Relaxed point defects in Cs11Sb3O13 (P1)

Each is one defect in a periodic cell, named by the atoms that it adds and removes. Nearby atoms may have rearranged, and its site needn't be the most stable one. Unless it was free, the lattice is the bulk crystal's, which may come from another functional.

One interstitial O atom (Cs11O14Sb3), relaxed in r2SCAN with the lattice free:
28
Lattice="6.8548 0.0785 0.0818 -0.1795 8.4195 -0.1255 0.4025 17.1473 12.8814" pbc="T T T"
Cs 0.112 1.257 -0.014
O 2.462 9.267 1.315
Cs 6.459 5.067 1.843
O 5.055 7.744 1.98
O 4.985 10.808 2.116
Sb 3.988 9.24 2.441
Cs 0.63 10.111 3.681
O 3.45 9.132 4.244
O 0.108 13.054 4.552
Cs 4.861 15.246 5.155
Cs 4.465 11.133 6.141
Sb 1.003 12.89 6.2
O 2.692 13.733 6.24
O 1.212 11.04 6.531
Cs 1.512 16.636 6.895
O 6.831 13.762 7.664
O 4.742 16.92 7.787
Cs 4.096 13.924 8.781
O 3.907 19.535 9.232
Sb 4.199 17.683 9.427
Cs 0.628 19.633 9.455
O 2.597 16.817 9.958
Cs 0.446 14.983 10.341
O 5.446 17.397 10.824
O 6.615 21.216 11.985
O 1.242 21.275 12.005
Cs 3.99 20.19 12.303
Cs 3.576 24.111 12.554
